Relaxed structures from a DFT study of Zr(NMe2)4 adsorbed on bare NiSi(010), in the setting Pnma, whose b is the shortest axis

They can include metastable forms and reference structures, such as a clean host or a free molecule. Learned potentials proposed many of the starting structures, and made any amorphous part.

A slab (C8H24N4Ni80Si80Zr), relaxed in r2SCAN+rVV10 with the first 64 atoms held:
197
Lattice="15.057 0 0 -1.2938 15.0013 0 0 0 31" pbc="T T F"
Si 0.959 0.353 5
Si 8.488 0.353 5
Si 4.033 0.986 5
Si 11.562 0.986 5
Ni 6.283 1.199 5
Ni 13.811 1.199 5
Ni 0.978 2.612 5
Ni 8.506 2.612 5
Si 4.4 4.103 5
Si 11.929 4.103 5
Si -0.054 4.736 5
Si 7.474 4.736 5
Ni 2.195 4.949 5
Ni 9.724 4.949 5
Ni 4.419 6.363 5
Ni 11.947 6.363 5
Si 0.312 7.853 5
Si 7.841 7.853 5
Si 3.386 8.487 5
Si 10.915 8.487 5
Ni 5.636 8.699 5
Ni 13.165 8.699 5
Ni 0.331 10.113 5
Ni 7.859 10.113 5
Si 3.753 11.604 5
Si 11.282 11.604 5
Si -0.701 12.237 5
Si 6.827 12.237 5
Ni 1.548 12.45 5
Ni 9.077 12.45 5
Ni 3.772 13.863 5
Ni 11.3 13.863 5
Ni 2.463 1.138 6.674
Ni 9.991 1.138 6.674
Ni 4.686 2.551 6.674
Ni 12.215 2.551 6.674
Si 6.936 2.764 6.674
Si 14.464 2.764 6.674
Si 2.482 3.398 6.674
Si 10.01 3.398 6.674
Ni 5.904 4.888 6.674
Ni 13.432 4.888 6.674
Ni 0.599 6.302 6.674
Ni 8.127 6.302 6.674
Si 2.848 6.515 6.674
Si 10.377 6.515 6.674
Si 5.922 7.148 6.674
Si 13.451 7.148 6.674
Ni 1.816 8.639 6.674
Ni 9.344 8.639 6.674
Ni 4.04 10.052 6.674
Ni 11.568 10.052 6.674
Si 6.289 10.265 6.674
Si 13.818 10.265 6.674
Si 1.835 10.898 6.674
Si 9.363 10.898 6.674
Ni 5.257 12.389 6.674
Ni 12.785 12.389 6.674
Ni -0.048 13.802 6.674
Ni 7.48 13.802 6.674
Si 2.201 14.015 6.674
Si 9.73 14.015 6.674
Si 5.275 14.649 6.674
Si 12.804 14.649 6.674
Si 8.361 0.483 8.177
Si 11.7 0.86 8.174
Si 11.801 4.233 8.18
Si 0.078 4.629 8.187
Si 0.192 7.971 8.191
Si 3.51 8.37 8.197
Si 3.619 11.721 8.19
Si 6.965 12.11 8.176
Ni 2.295 4.907 8.347
Ni 9.185 12.399 8.347
Si 1.053 0.302 8.415
Si 3.965 1.079 8.428
Ni 13.917 1.149 8.366
Ni 6.222 1.291 8.408
Ni 1.072 2.569 8.395
Ni 8.442 2.723 8.378
Si 4.487 4.032 8.446
Si 7.401 4.836 8.426
Ni 9.658 5.042 8.383
Ni 4.504 6.307 8.362
Ni 11.893 6.468 8.353
Si 7.927 7.78 8.442
Si 10.85 8.579 8.422
Ni 5.732 8.652 8.361
Ni 13.106 8.785 8.369
Ni 7.952 10.051 8.376
Ni 0.278 10.203 8.355
Si 11.375 11.536 8.424
Si -0.77 12.315 8.422
Ni 1.483 12.533 8.38
Ni 11.392 13.8 8.353
Ni 3.703 13.963 8.379
Ni 10.017 1.122 9.59
Ni 12.204 2.563 9.59
Ni 13.442 4.898 9.605
Ni 0.587 6.322 9.621
Ni 1.833 8.623 9.635
Ni 4.029 10.066 9.621
Ni 5.274 12.368 9.592
Ni 7.491 13.806 9.576
Si 14.406 2.865 9.888
Si 10.098 3.356 9.882
Si 2.811 6.563 9.906
Si 13.531 7.129 9.912
Si 6.25 10.344 9.902
Si 1.905 10.859 9.908
Si 9.707 14.088 9.899
Si 5.372 14.588 9.87
Si 6.946 2.78 10.171
Si 2.476 3.483 10.182
Ni 5.937 4.897 10.233
Si 10.398 6.461 10.165
Si 5.829 7.163 10.172
Ni 9.425 8.65 10.248
Si 13.856 10.179 10.177
Si 9.29 10.943 10.168
Ni -0.063 13.87 10.235
Si 2.23 14.005 10.193
Si 12.659 14.634 10.165
Ni 2.533 1.163 10.252
Ni 4.666 2.616 10.318
Ni 8.105 6.369 10.302
Ni 11.557 10.136 10.263
Ni 12.861 12.367 10.252
Ni 8.824 2.359 11.443
Si 8.704 0.054 11.484
Si 0.601 0.748 11.46
Ni 6.569 1.053 11.524
Ni 13.485 1.534 11.478
Ni 0.768 2.952 11.544
Ni 1.898 5.299 11.538
Ni 12.285 6.087 11.498
Ni 5.335 9.02 11.497
Ni 0.69 9.84 11.526
Ni 8.765 12.797 11.509
Ni 4.132 13.623 11.465
Si 11.176 1.222 11.582
Si 12.158 3.769 11.551
Ni 10.029 4.749 11.555
Si -0.408 4.971 11.565
Ni 4.179 6.655 11.603
Si 0.57 7.512 11.594
Si 7.544 8.236 11.58
Si 11.298 8.221 11.627
Ni 13.503 8.495 11.622
Si 3.035 8.694 11.592
Ni 7.631 10.448 11.599
Si 3.987 11.297 11.562
Si -0.32 11.962 11.627
Si 10.967 11.97 11.646
Ni 1.871 12.279 11.576
Si 6.462 12.472 11.564
Ni 11.032 14.196 11.644
Si 7.776 4.507 11.732
Si 4.359 0.762 11.783
Si 4.12 4.399 11.812
H 5.899 6.147 13.338
H 2.414 2.471 13.427
N 7.25 4.517 13.509
N 3.933 0.994 13.556
H 1.829 0.818 13.746
Zr 5.638 2.725 13.807
H 7.121 0.032 13.891
H 7.524 6.59 13.895
C 2.628 1.541 13.959
C 6.737 5.827 13.962
H 8.86 3.255 14.111
H 9.243 4.993 14.115
H 3.802 14.287 14.054
H 2.055 14.056 14.196
C 8.464 4.246 14.329
H 3.994 5.512 14.363
C 2.872 14.77 14.354
H 8.532 0.505 14.835
C 7.436 0.418 14.863
H 2.626 1.738 15.032
H 6.403 5.755 14.999
N 6.813 1.701 15.15
H 2.68 4.701 15.21
C 3.759 4.911 15.237
N 4.527 3.673 15.271
H 4.217 0.024 15.416
H 8.207 4.316 15.387
H 5.881 14.677 15.631
H 3.957 5.509 16.138
C 7.232 2.145 16.468
H 8.327 2.206 16.524
C 4.23 3.007 16.535
H 4.663 2.009 16.58
H 3.145 2.916 16.677
H 6.822 3.126 16.706
H 6.909 1.438 17.245
H 4.609 3.588 17.388

A slab (C8H24N4Ni80Si80Zr), relaxed in r2SCAN+rVV10 with the first 64 atoms held:
197
Lattice="15.057 0 0 -1.2938 15.0013 0 0 0 31" pbc="T T F"
Si 0.959 0.353 5
Si 8.488 0.353 5
Si 4.033 0.986 5
Si 11.562 0.986 5
Ni 6.283 1.199 5
Ni 13.811 1.199 5
Ni 0.978 2.612 5
Ni 8.506 2.612 5
Si 4.4 4.103 5
Si 11.929 4.103 5
Si -0.054 4.736 5
Si 7.474 4.736 5
Ni 2.195 4.949 5
Ni 9.724 4.949 5
Ni 4.419 6.363 5
Ni 11.947 6.363 5
Si 0.312 7.853 5
Si 7.841 7.853 5
Si 3.386 8.487 5
Si 10.915 8.487 5
Ni 5.636 8.699 5
Ni 13.165 8.699 5
Ni 0.331 10.113 5
Ni 7.859 10.113 5
Si 3.753 11.604 5
Si 11.282 11.604 5
Si -0.701 12.237 5
Si 6.827 12.237 5
Ni 1.548 12.45 5
Ni 9.077 12.45 5
Ni 3.772 13.863 5
Ni 11.3 13.863 5
Ni 2.463 1.138 6.674
Ni 9.991 1.138 6.674
Ni 4.686 2.551 6.674
Ni 12.215 2.551 6.674
Si 6.936 2.764 6.674
Si 14.464 2.764 6.674
Si 2.482 3.398 6.674
Si 10.01 3.398 6.674
Ni 5.904 4.888 6.674
Ni 13.432 4.888 6.674
Ni 0.599 6.302 6.674
Ni 8.127 6.302 6.674
Si 2.848 6.515 6.674
Si 10.377 6.515 6.674
Si 5.922 7.148 6.674
Si 13.451 7.148 6.674
Ni 1.816 8.639 6.674
Ni 9.344 8.639 6.674
Ni 4.04 10.052 6.674
Ni 11.568 10.052 6.674
Si 6.289 10.265 6.674
Si 13.818 10.265 6.674
Si 1.835 10.898 6.674
Si 9.363 10.898 6.674
Ni 5.257 12.389 6.674
Ni 12.785 12.389 6.674
Ni -0.048 13.802 6.674
Ni 7.48 13.802 6.674
Si 2.201 14.015 6.674
Si 9.73 14.015 6.674
Si 5.275 14.649 6.674
Si 12.804 14.649 6.674
Si 8.354 0.482 8.175
Si 11.688 0.867 8.188
Si 11.802 4.214 8.184
Si 0.087 4.613 8.175
Si 0.194 7.973 8.185
Si 3.539 8.37 8.184
Si 3.606 11.742 8.164
Si 6.981 12.115 8.179
Ni 13.905 1.16 8.34
Ni 2.301 4.905 8.345
Ni 3.707 13.979 8.339
Si 1.041 0.301 8.411
Si 3.959 1.084 8.427
Ni 6.216 1.3 8.363
Ni 1.075 2.559 8.371
Ni 8.446 2.716 8.355
Si 4.494 4.048 8.422
Si 7.404 4.83 8.428
Ni 9.663 5.026 8.358
Ni 4.521 6.311 8.37
Ni 11.908 6.445 8.36
Si 7.931 7.786 8.4
Si 10.879 8.553 8.38
Ni 5.764 8.661 8.398
Ni 13.112 8.787 8.381
Ni 7.957 10.053 8.397
Ni 0.259 10.214 8.383
Si -0.795 12.323 8.437
Ni 1.469 12.54 8.386
Ni 11.376 13.79 8.379
Si 11.37 11.502 8.475
Ni 9.188 12.354 8.453
Ni 5.262 12.418 9.544
Ni 9.992 1.137 9.609
Ni 12.207 2.562 9.612
Ni 13.462 4.86 9.584
Ni 0.604 6.307 9.598
Ni 1.844 8.63 9.59
Ni 4.056 10.096 9.571
Ni 7.453 13.834 9.613
Si 14.433 2.833 9.902
Si 10.089 3.369 9.897
Si 2.819 6.587 9.897
Si 13.55 7.091 9.878
Si 1.942 10.859 9.89
Si 9.668 14.102 9.888
Si 5.331 14.653 9.891
Si 6.292 10.439 9.975
Si 6.966 2.691 10.175
Si 2.403 3.449 10.172
Ni 8.12 6.381 10.223
Si 10.433 6.41 10.17
Si 5.845 7.163 10.203
Ni 9.47 8.552 10.165
Si 13.777 10.183 10.188
Ni -0.065 13.898 10.238
Si 2.232 13.982 10.158
Si 12.736 14.689 10.155
Ni 2.528 1.159 10.251
Ni 4.671 2.648 10.254
Ni 5.983 4.894 10.266
Si 9.116 10.811 10.348
Ni 12.817 12.383 10.281
Ni 11.481 10.111 10.428
Si 7.551 8.518 11.37
Ni 0.66 9.83 11.449
Ni 13.504 1.533 11.507
Ni 8.866 2.356 11.518
Ni 1.887 5.303 11.524
Ni 12.347 6.053 11.471
Ni 5.295 9.051 11.453
Si 4.04 11.281 11.536
Si -0.279 11.975 11.512
Si 6.382 12.694 11.507
Ni 8.774 12.748 11.477
Ni 4.121 13.611 11.496
Si 8.743 0.057 11.585
Si 0.654 0.714 11.643
Si 4.395 0.738 11.642
Ni 6.607 1.009 11.615
Si 11.193 1.257 11.569
Ni 0.751 2.936 11.602
Si 12.192 3.755 11.582
Si 4.088 4.47 11.648
Si 7.862 4.47 11.613
Ni 10.072 4.735 11.612
Si -0.419 4.959 11.57
Ni 4.176 6.69 11.617
Si 0.554 7.505 11.562
Ni 13.477 8.46 11.583
Si 3.005 8.701 11.565
Ni 1.908 12.259 11.574
Ni 11.05 14.231 11.555
Si 11.241 8.145 11.716
Si 11.002 11.991 11.729
Ni 7.343 10.666 12.033
H 8.638 7.209 13.244
H 12.848 10.415 13.241
H 9.988 6.1 13.51
N 10.546 8.15 13.47
N 11.248 11.749 13.594
Zr 9.541 10.229 13.665
C 9.575 7.083 13.791
H 13.329 12.014 13.818
C 12.582 11.219 13.931
N 7.454 10.704 14.016
H 10.143 13.527 13.95
H 11.9 13.718 14.039
H 12.511 8.61 14.18
H 6.367 8.9 14.243
H 12.066 6.91 14.277
H 5.386 10.36 14.26
H 8.329 12.615 14.277
C 11.065 13.049 14.284
C 11.69 7.931 14.402
H 6.59 12.598 14.44
C 6.343 9.936 14.585
C 7.495 12.018 14.663
H 9.378 7.07 14.864
H 12.631 10.847 14.955
H 11.356 8.088 15.428
H 11.028 12.919 15.366
H 8.177 8.69 15.672
H 6.371 9.963 15.68
N 9.783 10.077 15.72
H 7.603 11.91 15.749
H 11.389 11.309 16.331
C 8.858 9.168 16.377
C 10.686 10.586 16.729
H 9.401 8.365 16.899
H 8.246 9.684 17.131
H 11.269 9.775 17.194
H 10.128 11.078 17.539

A slab (C8H24N4Ni80Si80Zr), relaxed in r2SCAN+rVV10 with the first 64 atoms held:
197
Lattice="15.057 0 0 -1.2938 15.0013 0 0 0 31" pbc="T T F"
Si 0.959 0.353 5
Si 8.488 0.353 5
Si 4.033 0.986 5
Si 11.562 0.986 5
Ni 6.283 1.199 5
Ni 13.811 1.199 5
Ni 0.978 2.612 5
Ni 8.506 2.612 5
Si 4.4 4.103 5
Si 11.929 4.103 5
Si -0.054 4.736 5
Si 7.474 4.736 5
Ni 2.195 4.949 5
Ni 9.724 4.949 5
Ni 4.419 6.363 5
Ni 11.947 6.363 5
Si 0.312 7.853 5
Si 7.841 7.853 5
Si 3.386 8.487 5
Si 10.915 8.487 5
Ni 5.636 8.699 5
Ni 13.165 8.699 5
Ni 0.331 10.113 5
Ni 7.859 10.113 5
Si 3.753 11.604 5
Si 11.282 11.604 5
Si -0.701 12.237 5
Si 6.827 12.237 5
Ni 1.548 12.45 5
Ni 9.077 12.45 5
Ni 3.772 13.863 5
Ni 11.3 13.863 5
Ni 2.463 1.138 6.674
Ni 9.991 1.138 6.674
Ni 4.686 2.551 6.674
Ni 12.215 2.551 6.674
Si 6.936 2.764 6.674
Si 14.464 2.764 6.674
Si 2.482 3.398 6.674
Si 10.01 3.398 6.674
Ni 5.904 4.888 6.674
Ni 13.432 4.888 6.674
Ni 0.599 6.302 6.674
Ni 8.127 6.302 6.674
Si 2.848 6.515 6.674
Si 10.377 6.515 6.674
Si 5.922 7.148 6.674
Si 13.451 7.148 6.674
Ni 1.816 8.639 6.674
Ni 9.344 8.639 6.674
Ni 4.04 10.052 6.674
Ni 11.568 10.052 6.674
Si 6.289 10.265 6.674
Si 13.818 10.265 6.674
Si 1.835 10.898 6.674
Si 9.363 10.898 6.674
Ni 5.257 12.389 6.674
Ni 12.785 12.389 6.674
Ni -0.048 13.802 6.674
Ni 7.48 13.802 6.674
Si 2.201 14.015 6.674
Si 9.73 14.015 6.674
Si 5.275 14.649 6.674
Si 12.804 14.649 6.674
Si 0.946 0.371 8.316
Si 8.5 0.36 8.336
Si 4.075 0.99 8.332
Si 11.568 0.991 8.334
Ni 13.808 1.214 8.341
Ni 8.509 2.619 8.333
Ni 9.72 4.955 8.34
Si 7.828 7.863 8.323
Si 3.393 8.495 8.327
Si 10.928 8.486 8.322
Ni 5.643 8.709 8.332
Ni 13.17 8.702 8.345
Ni 0.336 10.111 8.344
Ni 7.87 10.121 8.329
Si 3.753 11.631 8.308
Si 11.27 11.624 8.315
Si -0.692 12.217 8.315
Si 6.838 12.232 8.331
Ni 1.553 12.459 8.31
Ni 9.082 12.465 8.333
Ni 3.803 13.867 8.331
Ni 11.308 13.873 8.329
Ni 6.307 1.206 8.362
Ni 0.966 2.625 8.387
Si 4.456 4.104 8.37
Si 11.943 4.115 8.358
Si 7.458 4.74 8.365
Si -0.067 4.771 8.38
Ni 2.203 4.949 8.437
Ni 4.419 6.369 8.363
Ni 11.956 6.367 8.351
Si 0.305 7.839 8.367
Ni 4.046 10.091 9.943
Ni -0.045 13.796 9.934
Ni 2.503 1.059 9.974
Ni 10.018 1.12 10.001
Ni 12.179 2.564 10.04
Si 6.969 2.753 10.046
Si 14.408 2.783 10.037
Si 2.584 3.292 9.952
Si 9.973 3.386 10.012
Ni 8.109 6.324 10.003
Si 2.797 6.621 9.995
Si 10.347 6.552 9.998
Si 5.938 7.146 10.017
Ni 1.81 8.69 10.007
Ni 9.341 8.653 9.96
Ni 11.546 10.081 9.964
Si 6.306 10.265 10.01
Si 13.799 10.3 10.005
Si 1.84 10.939 10.005
Si 9.36 10.907 10.007
Ni 5.285 12.355 10.012
Ni 12.792 12.382 9.977
Ni 7.501 13.801 9.99
Si 2.211 13.951 9.991
Si 9.748 14.006 10.023
Si 5.313 14.603 10.014
Si 12.809 14.621 9.987
Ni 4.723 2.559 10.112
Ni 5.922 4.875 10.121
Ni 13.451 4.896 10.12
Ni 0.539 6.339 10.146
Si 13.402 7.162 10.052
Ni 1.065 2.579 11.416
Ni 2.229 4.934 11.378
Si 4.147 0.813 11.528
Ni 6.364 1.166 11.54
Ni 13.847 1.184 11.524
Ni 9.721 5.016 11.545
Ni 4.375 6.473 11.497
Ni 5.679 8.734 11.537
Ni 13.105 8.805 11.544
Ni 3.824 13.807 11.541
Si 0.889 0.325 11.597
Si 11.609 0.882 11.645
Ni 8.56 2.613 11.589
Si 11.777 4.215 11.557
Ni 11.899 6.454 11.567
Si 0.174 8.061 11.561
Si 3.439 8.575 11.636
Ni 7.901 10.14 11.562
Ni 0.33 10.252 11.555
Si 11.227 11.597 11.643
Si 6.881 12.182 11.645
Ni 1.566 12.482 11.579
Ni 9.116 12.47 11.566
Ni 11.355 13.855 11.563
Si 8.475 0.345 11.662
Si 4.348 4.193 11.738
Si 0.039 4.606 11.741
Si 7.556 4.656 11.654
Si 7.816 7.892 11.656
Si 10.862 8.48 11.662
Si 3.668 11.556 11.674
Si -0.704 12.286 11.664
N 4.481 4.006 13.582
N -0.296 4.652 13.552
H 14.37 2.57 13.734
H 4.722 6.13 13.717
H 12.921 3.606 13.77
H 13.143 6.005 13.815
H -0.316 6.762 13.773
H 1.84 7.343 13.754
H 4.67 1.91 13.876
Zr 2.095 4.293 13.942
H 2.763 0.992 13.964
H 6.19 2.808 13.978
H 6.214 5.191 13.952
C 13.972 3.524 14.086
C 14.196 5.885 14.119
C 5.119 2.839 14.216
C 5.134 5.209 14.153
C 2.13 7.267 14.806
H 1.352 0.571 14.927
C 2.26 1.189 14.911
H 3.073 7.821 14.919
N 1.934 2.592 15.051
H 13.99 3.549 15.178
H 4.973 5.237 15.233
H 14.246 5.846 15.211
N 2.279 5.882 15.205
H 4.999 2.906 15.302
H 1.364 7.78 15.405
H 2.913 0.852 15.728
C 1.242 2.821 16.312
H 0.353 2.182 16.389
H 0.905 3.859 16.406
C 2.695 5.791 16.592
H 3.582 6.415 16.767
H 2.953 4.767 16.868
H 1.888 2.6 17.172
H 1.91 6.144 17.276

A slab (C8H24N4Ni80Si80Zr), relaxed in rev-vdW-DF2 with the first 64 atoms held:
197
Lattice="15.1925 0 0 -1.3054 15.1363 0 0 0 31.279" pbc="T T F"
Si 0.968 0.356 5.045
Si 8.564 0.356 5.045
Si 4.069 0.995 5.045
Si 11.666 0.995 5.045
Ni 6.34 1.21 5.045
Ni 13.935 1.21 5.045
Ni 0.987 2.635 5.045
Ni 8.583 2.635 5.045
Si 4.44 4.14 5.045
Si 12.036 4.14 5.045
Si -0.054 4.779 5.045
Si 7.541 4.779 5.045
Ni 2.215 4.993 5.045
Ni 9.812 4.993 5.045
Ni 4.459 6.42 5.045
Ni 12.055 6.42 5.045
Si 0.315 7.924 5.045
Si 7.912 7.924 5.045
Si 3.417 8.563 5.045
Si 11.013 8.563 5.045
Ni 5.687 8.777 5.045
Ni 13.284 8.777 5.045
Ni 0.334 10.204 5.045
Ni 7.93 10.204 5.045
Si 3.787 11.708 5.045
Si 11.383 11.708 5.045
Si -0.707 12.347 5.045
Si 6.888 12.347 5.045
Ni 1.562 12.562 5.045
Ni 9.159 12.562 5.045
Ni 3.806 13.988 5.045
Ni 11.402 13.988 5.045
Ni 2.485 1.148 6.734
Ni 10.081 1.148 6.734
Ni 4.728 2.574 6.734
Ni 12.325 2.574 6.734
Si 6.998 2.789 6.734
Si 14.594 2.789 6.734
Si 2.504 3.429 6.734
Si 10.1 3.429 6.734
Ni 5.957 4.932 6.734
Ni 13.553 4.932 6.734
Ni 0.604 6.359 6.734
Ni 8.2 6.359 6.734
Si 2.874 6.574 6.734
Si 10.47 6.574 6.734
Si 5.975 7.212 6.734
Si 13.572 7.212 6.734
Ni 1.832 8.717 6.734
Ni 9.428 8.717 6.734
Ni 4.076 10.143 6.734
Ni 11.672 10.143 6.734
Si 6.346 10.357 6.734
Si 13.942 10.357 6.734
Si 1.851 10.996 6.734
Si 9.447 10.996 6.734
Ni 5.304 12.5 6.734
Ni 12.9 12.5 6.734
Ni -0.048 13.926 6.734
Ni 7.547 13.926 6.734
Si 2.221 14.141 6.734
Si 9.818 14.141 6.734
Si 5.323 14.781 6.734
Si 12.919 14.781 6.734
Si 8.458 0.481 8.263
Si 11.796 0.888 8.26
Si 11.928 4.264 8.266
Si 0.071 4.69 8.273
Si 0.215 8.038 8.277
Si 3.535 8.468 8.283
Si 3.674 11.821 8.276
Si 7.019 12.238 8.262
Ni 14.037 1.162 8.431
Ni 8.521 2.743 8.447
Ni 2.312 4.951 8.418
Ni 4.539 6.374 8.432
Ni 12.003 6.522 8.421
Ni 5.78 8.733 8.43
Ni 13.235 8.858 8.437
Ni 8.017 10.151 8.443
Ni 0.282 10.292 8.425
Ni 9.263 12.512 8.418
Ni 1.507 12.639 8.445
Ni 11.488 13.935 8.422
Si 1.069 0.319 8.485
Si 4.012 1.098 8.498
Ni 6.286 1.296 8.474
Ni 1.077 2.6 8.463
Si 4.533 4.083 8.516
Si 7.482 4.891 8.496
Ni 9.755 5.081 8.454
Si 8.007 7.864 8.512
Si 10.962 8.665 8.49
Si 11.486 11.655 8.493
Si -0.764 12.436 8.491
Ni 3.738 14.085 8.45
Ni 10.111 1.127 9.717
Ni 12.311 2.587 9.709
Ni 13.567 4.937 9.724
Ni 0.587 6.383 9.74
Ni 4.061 10.162 9.744
Ni 5.326 12.477 9.716
Ni 7.556 13.932 9.695
Ni 1.854 8.699 9.754
Si 14.534 2.871 9.97
Si 10.176 3.381 9.966
Si 2.832 6.609 9.987
Si 13.634 7.189 9.995
Si 6.305 10.419 9.988
Si 1.906 10.956 9.994
Si 9.793 14.196 9.985
Si 5.407 14.72 9.956
Si 7.001 2.802 10.242
Si 10.495 6.522 10.24
Si 5.89 7.23 10.247
Si 9.376 11.037 10.245
Si 12.786 14.772 10.238
Ni 2.556 1.171 10.332
Si 2.492 3.506 10.262
Ni 5.993 4.943 10.311
Ni 9.51 8.729 10.32
Ni 11.666 10.224 10.334
Si 13.98 10.275 10.254
Ni 12.974 12.484 10.326
Ni -0.062 13.994 10.307
Si 2.244 14.124 10.269
Ni 4.705 2.638 10.392
Ni 8.182 6.427 10.381
Ni 8.873 2.402 11.549
Si 8.75 0.08 11.603
Si 0.631 0.727 11.589
Ni 6.607 1.078 11.623
Ni 13.632 1.526 11.59
Ni 0.781 2.956 11.635
Ni 10.097 4.805 11.639
Ni 1.939 5.322 11.642
Ni 12.373 6.16 11.608
Ni 5.408 9.076 11.607
Ni 0.669 9.951 11.634
Ni 8.872 12.884 11.618
Ni 4.146 13.767 11.571
Si 11.311 1.188 11.713
Si 12.231 3.823 11.678
Si -0.388 4.985 11.691
Ni 4.234 6.689 11.685
Si 0.54 7.603 11.72
Si 7.641 8.288 11.701
Si 11.373 8.317 11.743
Ni 13.598 8.584 11.71
Si 3.091 8.738 11.715
Ni 7.716 10.518 11.691
Si 3.987 11.425 11.69
Si -0.352 12.093 11.742
Ni 1.861 12.4 11.671
Si 6.55 12.553 11.694
Ni 11.159 14.289 11.728
Si 7.83 4.562 11.824
Si 11.096 12.046 11.758
Si 4.384 0.786 11.877
Si 4.185 4.42 11.906
H 5.905 6.177 13.441
H 2.468 2.534 13.512
N 7.304 4.576 13.618
N 3.972 1.031 13.667
H 1.856 0.885 13.865
Zr 5.742 2.719 13.899
H 7.536 6.668 13.979
H 5.856 15.119 13.998
C 2.673 1.605 14.065
C 6.764 5.88 14.064
H 8.951 3.343 14.219
H 9.3 5.101 14.213
H 3.804 14.428 14.16
H 2.041 14.233 14.321
C 8.532 4.334 14.436
H 4.01 5.453 14.444
C 2.881 14.937 14.469
H 8.609 0.42 14.93
C 7.503 0.375 14.967
H 2.673 1.823 15.142
H 6.441 5.813 15.114
N 6.93 1.69 15.239
N 4.624 3.647 15.391
H 2.746 4.641 15.389
C 3.83 4.873 15.354
H 4.252 0.058 15.539
H 8.278 4.407 15.503
H 5.913 14.787 15.757
H 4.057 5.511 16.231
C 7.387 2.146 16.544
H 8.492 2.193 16.575
H 4.829 1.999 16.726
C 4.368 2.992 16.673
H 3.279 2.874 16.839
H 6.993 3.141 16.784
H 7.072 1.446 17.343
H 4.747 3.602 17.517
